Relaxed point defects in SiFe2Co (F-43m)

Each is one defect in a periodic cell, named by the atoms that it adds and removes. Nearby atoms may have rearranged, and its site needn't be the most stable one. Unless it was free, the lattice is the bulk crystal's, which may come from another functional.

Cu in place of one Fe atom (Co16CuFe31Si16, net moment 85.2 μB), relaxed in r2SCAN:
64
Lattice="-5.5663 5.5663 -5.5663 5.5663 5.5663 -5.5663 5.5663 -5.5663 -5.5663" pbc="T T T"
Fe 4.177 4.175 -15.302
Fe 2.782 2.781 -13.912
Fe 5.542 5.54 -13.886
Co 1.395 1.394 -12.484
Co 6.962 1.394 -12.523
Co 4.183 4.181 -12.527
Co 1.395 6.96 -12.523
Si 2.825 2.823 -11.169
Si 5.577 0.008 -11.126
Fe 8.356 0.007 -11.126
Fe 5.568 2.781 -11.127
Si 8.347 2.78 -11.126
Si 0.009 5.575 -11.126
Fe 2.782 5.566 -11.127
Si 2.782 8.345 -11.126
Fe 0.009 8.354 -11.126
Co 1.395 -1.351 -9.74
Co 6.962 -1.389 -9.74
Co -1.349 1.394 -9.74
Cu 1.395 1.393 -9.74
Co 4.14 1.394 -9.74
Fe 6.962 1.394 -9.74
Co 1.395 4.138 -9.739
Fe 4.18 4.179 -9.736
Co -1.388 6.96 -9.74
Fe 1.395 6.96 -9.74
Fe 2.782 -2.778 -8.353
Fe 5.568 0.007 -8.353
Si 8.347 0.007 -8.353
Fe -2.777 2.78 -8.353
Si 5.577 2.78 -8.353
Fe 0.008 5.566 -8.353
Si 2.782 5.575 -8.353
Si 0.009 8.345 -8.353
Si 2.825 -0.036 -8.31
Si -0.034 2.823 -8.31
Fe 2.815 2.813 -8.32
Fe 4.177 -4.169 -6.958
Fe 1.392 -1.391 -6.955
Co 4.183 -1.394 -6.952
Fe 6.958 -1.388 -6.958
Fe -1.389 1.39 -6.955
Co 1.395 1.394 -6.995
Fe 4.18 1.397 -6.955
Fe -4.167 4.175 -6.958
Co -1.392 4.181 -6.952
Fe 1.399 4.179 -6.955
Co 4.175 4.173 -6.961
Fe -1.386 6.957 -6.958
Fe 5.542 -2.753 -5.593
Si 0.009 0.007 -5.558
Fe 2.783 0.007 -5.567
Fe 0.008 2.781 -5.567
Si 2.782 2.78 -5.558
Fe -2.751 5.54 -5.593
Si 5.532 5.531 -5.603
Co 1.395 -1.389 -4.173
Fe 4.177 -1.388 -4.177
Co -1.388 1.394 -4.173
Fe 1.395 1.394 -4.173
Fe -1.386 4.175 -4.177
Fe 0.009 0.007 -2.779
Si 2.782 0.007 -2.788
Si 0.009 2.78 -2.788

Cu in place of one Co atom (Co15CuFe32Si16, net moment 84.4 μB), relaxed in r2SCAN:
64
Lattice="-5.5663 5.5663 -5.5663 5.5663 5.5663 -5.5663 5.5663 -5.5663 -5.5663" pbc="T T T"
Fe 2.79 2.788 -13.915
Si 5.564 2.792 -13.908
Si 2.794 5.562 -13.908
Co 1.399 1.397 -12.52
Fe 4.179 1.394 -12.523
Co 6.959 1.397 -12.525
Fe 1.395 4.177 -12.523
Co 4.178 4.177 -12.523
Co 1.399 6.957 -12.525
Si 0.037 0.036 -11.098
Fe 8.322 0.034 -11.1
Si 2.794 2.792 -11.137
Fe 5.567 2.788 -11.13
Fe 2.79 5.566 -11.13
Si 5.563 5.562 -11.137
Fe 0.035 8.321 -11.1
Co 1.399 -1.387 -9.736
Fe 4.179 -1.389 -9.74
Co 6.959 -1.391 -9.736
Co -1.385 1.397 -9.736
Fe 1.4 1.398 -9.735
Co 4.181 1.391 -9.743
Fe 6.966 1.389 -9.744
Fe -1.388 4.177 -9.74
Co 1.392 4.179 -9.743
Fe 4.179 4.177 -9.706
Co -1.39 6.957 -9.736
Fe 1.391 6.965 -9.744
Fe 2.756 2.754 -8.379
Si 5.604 2.752 -8.382
Si 2.753 5.602 -8.382
Fe 2.79 -2.782 -8.345
Si 5.563 -2.775 -8.341
Fe 0.001 -0.001 -8.349
Si 2.794 -0.004 -8.341
Fe 5.567 0.003 -8.345
Fe -2.78 2.788 -8.345
Si -0.002 2.792 -8.341
Si -2.773 5.562 -8.341
Fe 0.005 5.566 -8.345
Fe 1.395 -1.389 -6.956
Co 4.178 -1.389 -6.956
Fe -1.388 1.394 -6.956
Co 1.392 1.391 -6.954
Fe 4.179 1.427 -6.956
Co -1.388 4.177 -6.956
Fe 1.429 4.177 -6.956
Cu 4.178 4.176 -6.957
Fe 6.928 4.177 -6.957
Fe 4.178 6.927 -6.957
Si 2.794 -2.775 -5.572
Fe 5.567 -2.782 -5.568
Fe 2.79 0.003 -5.568
Si 5.563 -0.004 -5.572
Si -2.773 2.792 -5.572
Fe 0.005 2.788 -5.568
Fe -2.78 5.565 -5.568
Si -0.002 5.562 -5.572
Si 2.753 2.752 -5.531
Co 1.399 -1.392 -4.176
Co -1.39 1.397 -4.176
Fe 1.391 1.389 -4.169
Fe 4.178 4.177 -4.206
Fe 0.035 0.033 -2.813

Cu in place of one Si atom (Co16CuFe32Si15, net moment 86.2 μB), relaxed in r2SCAN:
64
Lattice="-5.5663 5.5663 -5.5663 5.5663 5.5663 -5.5663 5.5663 -5.5663 -5.5663" pbc="T T T"
Fe 4.174 4.173 -15.302
Fe 2.78 2.778 -13.907
Si 5.571 2.777 -13.906
Si 2.778 5.569 -13.906
Co 1.414 1.413 -12.542
Fe 4.181 1.39 -12.519
Co 6.966 1.396 -12.524
Fe 1.392 4.179 -12.519
Co 4.177 4.175 -12.527
Co 1.397 6.964 -12.524
Cu 0.004 0.002 -11.131
Fe 2.771 0.002 -11.131
Si 5.57 0.002 -11.131
Fe 8.369 0.002 -11.131
Fe 0.004 2.77 -11.131
Si 2.795 2.794 -11.132
Fe 5.57 2.785 -11.131
Si 0.004 5.568 -11.131
Fe 2.787 5.568 -11.131
Fe 0.004 8.367 -11.131
Co 1.414 -1.408 -9.721
Fe 4.181 -1.386 -9.743
Co 6.966 -1.391 -9.738
Co -1.406 1.413 -9.721
Fe 1.4 1.398 -9.735
Co 4.174 1.395 -9.738
Fe 6.959 1.39 -9.743
Fe -1.384 4.179 -9.743
Co 1.397 4.173 -9.738
Fe 4.182 4.18 -9.742
Co -1.389 6.964 -9.738
Fe 1.392 6.957 -9.743
Fe 2.78 -2.774 -8.355
Si 5.571 -2.772 -8.357
Fe 0.004 0.002 -8.364
Fe -2.772 2.778 -8.355
Si 5.57 2.777 -8.357
Si -2.771 5.569 -8.357
Si 2.778 5.568 -8.357
Si 2.796 0.001 -8.34
Fe 5.57 0.002 -8.348
Si 0.003 2.794 -8.34
Fe 2.794 2.793 -8.34
Fe 0.004 5.568 -8.348
Fe 4.174 -4.168 -6.961
Fe 1.392 -1.386 -6.954
Co 4.177 -1.394 -6.958
Fe -1.384 1.39 -6.954
Co 1.397 1.395 -6.96
Fe 4.182 1.391 -6.953
Fe -4.166 4.172 -6.961
Co -1.392 4.175 -6.958
Fe 1.393 4.18 -6.953
Co 4.16 4.158 -6.975
Si 2.778 -2.772 -5.564
Si 0.004 0.002 -5.565
Fe 2.787 0.002 -5.565
Si -2.771 2.777 -5.564
Fe 0.004 2.785 -5.565
Si 2.778 2.777 -5.566
Co 1.397 -1.391 -4.169
Co -1.389 1.396 -4.169
Fe 1.392 1.39 -4.176
Fe 0.004 0.002 -2.766
